Relaxed structures from a DFT study of acetylacetone (enol) adsorbed on amorphous SiO2 with 2.1 OSiMe3 and 2.1 OH per nm²

They can include metastable forms and reference structures, such as a clean host or a free molecule. Learned potentials proposed many of the starting structures, and made any amorphous part.

A slab (C9H36O60Si32), relaxed in r2SCAN+rVV10 with the first 34 atoms held:
137
Lattice="12.0481 0 0 -0.1842 12.0409 0 0 0 31" pbc="T T F"
H 6.495 8.504 5
H 1.397 2.37 5.221
H 5.891 4.253 5.189
H 11.44 11.547 5.236
O 0.269 11.591 5.618
O 0.771 2.226 5.933
O 8.161 3.645 6.092
H 10.633 4.226 6.212
Si 6.606 3.958 6.436
Si 6.571 8.685 6.449
Si 0.771 0.764 6.654
O 7.192 10.182 6.744
H 2.94 4.14 6.884
Si 9.444 3.98 7.027
O 5.941 2.668 7.147
O 7.549 7.546 7.092
O 5.076 8.57 7.086
O 2.237 0.405 7.21
O 6.488 5.182 7.481
O 9.145 0.083 7.704
O 11.695 0.874 7.784
O 9.067 5.368 7.81
O 3.884 10.753 7.875
O 9.703 2.679 7.951
Si 7.654 6.183 7.968
Si 7.948 10.878 8
Si 3.326 0.06 8.346
Si 10.2 1.178 8.301
Si 4.285 9.267 8.312
O 8.806 9.659 8.647
O 2.967 8.441 8.835
O 6.863 11.426 9.101
O 5.329 9.28 9.562
O 2.308 11.819 9.685
Si 3.015 4.297 8.332
O 3.02 5.893 8.455
O 4.473 1.162 8.66
Si 5.365 2.513 8.666
O 4.384 3.744 8.99
O 1.806 3.603 9.162
O 7.319 6.439 9.528
Si 2.854 7.018 9.571
O 6.537 2.612 9.799
O 10.338 1.093 9.907
Si 9.203 9.472 10.21
O 1.413 6.782 10.277
O 10.683 10.02 10.47
O 11.739 3.255 10.567
O 4.143 7.023 10.572
Si 1.306 3.317 10.681
O 9.011 7.963 10.72
Si 7.102 11.477 10.701
O 9.043 3.163 10.792
Si 10.458 2.35 10.937
Si 4.968 8.395 10.91
Si 7.606 2.43 11.006
Si 7.668 7.078 10.965
Si 2.011 0.294 11.138
O 7.938 0.849 11.079
O 8.178 10.353 11.103
O 1.982 1.928 11.221
O 0.32 11.835 11.365
O 6.412 7.986 11.504
O 1.696 4.58 11.654
Si 1.167 6.126 11.748
O 5.848 11.267 11.698
O 3.963 9.244 11.847
Si 11.409 10.618 11.783
O 7.966 6.005 12.118
O 11.702 6.16 12.329
O 0.244 9.377 12.322
O 2.76 11.621 12.264
O 10.721 1.825 12.435
O 7.096 2.771 12.508
O 1.942 7.195 12.716
O 10.31 11.247 12.823
Si 3.359 10.268 12.946
Si 1.143 8.486 13.34
H 7.963 10.252 13.331
Si 5.948 11.223 13.345
Si 10.286 0.698 13.503
Si 8.307 6.24 13.707
Si 7.335 1.844 13.84
H 4.269 3.345 13.767
O 9.714 7.057 13.796
O 7.141 10.236 13.838
O 6.213 0.691 13.881
O 8.747 1.05 13.893
H 5.215 4.834 13.894
Si 11.244 6.564 13.864
O 2.269 9.508 13.879
O 4.565 10.657 13.934
H 6.986 8.004 14.215
O 8.594 4.853 14.442
O 7.131 7.077 14.441
O 0.094 7.845 14.386
C 4.636 4.103 14.464
H 7.941 4.195 14.729
O 11.186 0.751 14.825
O 11.527 5.332 14.833
H 3.767 4.629 14.869
O 7.086 2.781 15.132
H 10.54 9.675 15.225
H 0.471 2.651 15.747
Si 5.655 3.359 15.832
H 9.074 10.509 15.757
H 1.28 10.973 15.776
H 4.48 1.183 15.927
H 1.865 3.722 15.879
C 10.121 10.314 16.005
Si 11.078 11.895 16.234
C 0.914 3.451 16.344
Si 11.827 4.923 16.41
H 1.572 0.464 16.648
H 6.656 5.5 16.554
C 0.827 11.571 16.57
C 4.786 1.938 16.653
H 9.688 3.722 16.726
H 1.548 6.625 16.768
H 10.129 9.738 16.935
C 6.201 4.643 17.054
H 3.888 2.293 17.167
C 10.207 4.535 17.237
H 9.549 5.406 17.211
H 9.45 1.122 17.333
H 1.129 3.059 17.342
C 0.612 6.356 17.263
H -0.023 7.245 17.265
H 5.426 1.455 17.396
H 0.955 11.023 17.507
C 10.478 0.857 17.59
H 5.345 5.01 17.626
H 11.023 1.783 17.78
H 6.926 4.232 17.761
H 10.351 4.249 18.282
H 0.841 6.105 18.302
H 10.451 0.285 18.522
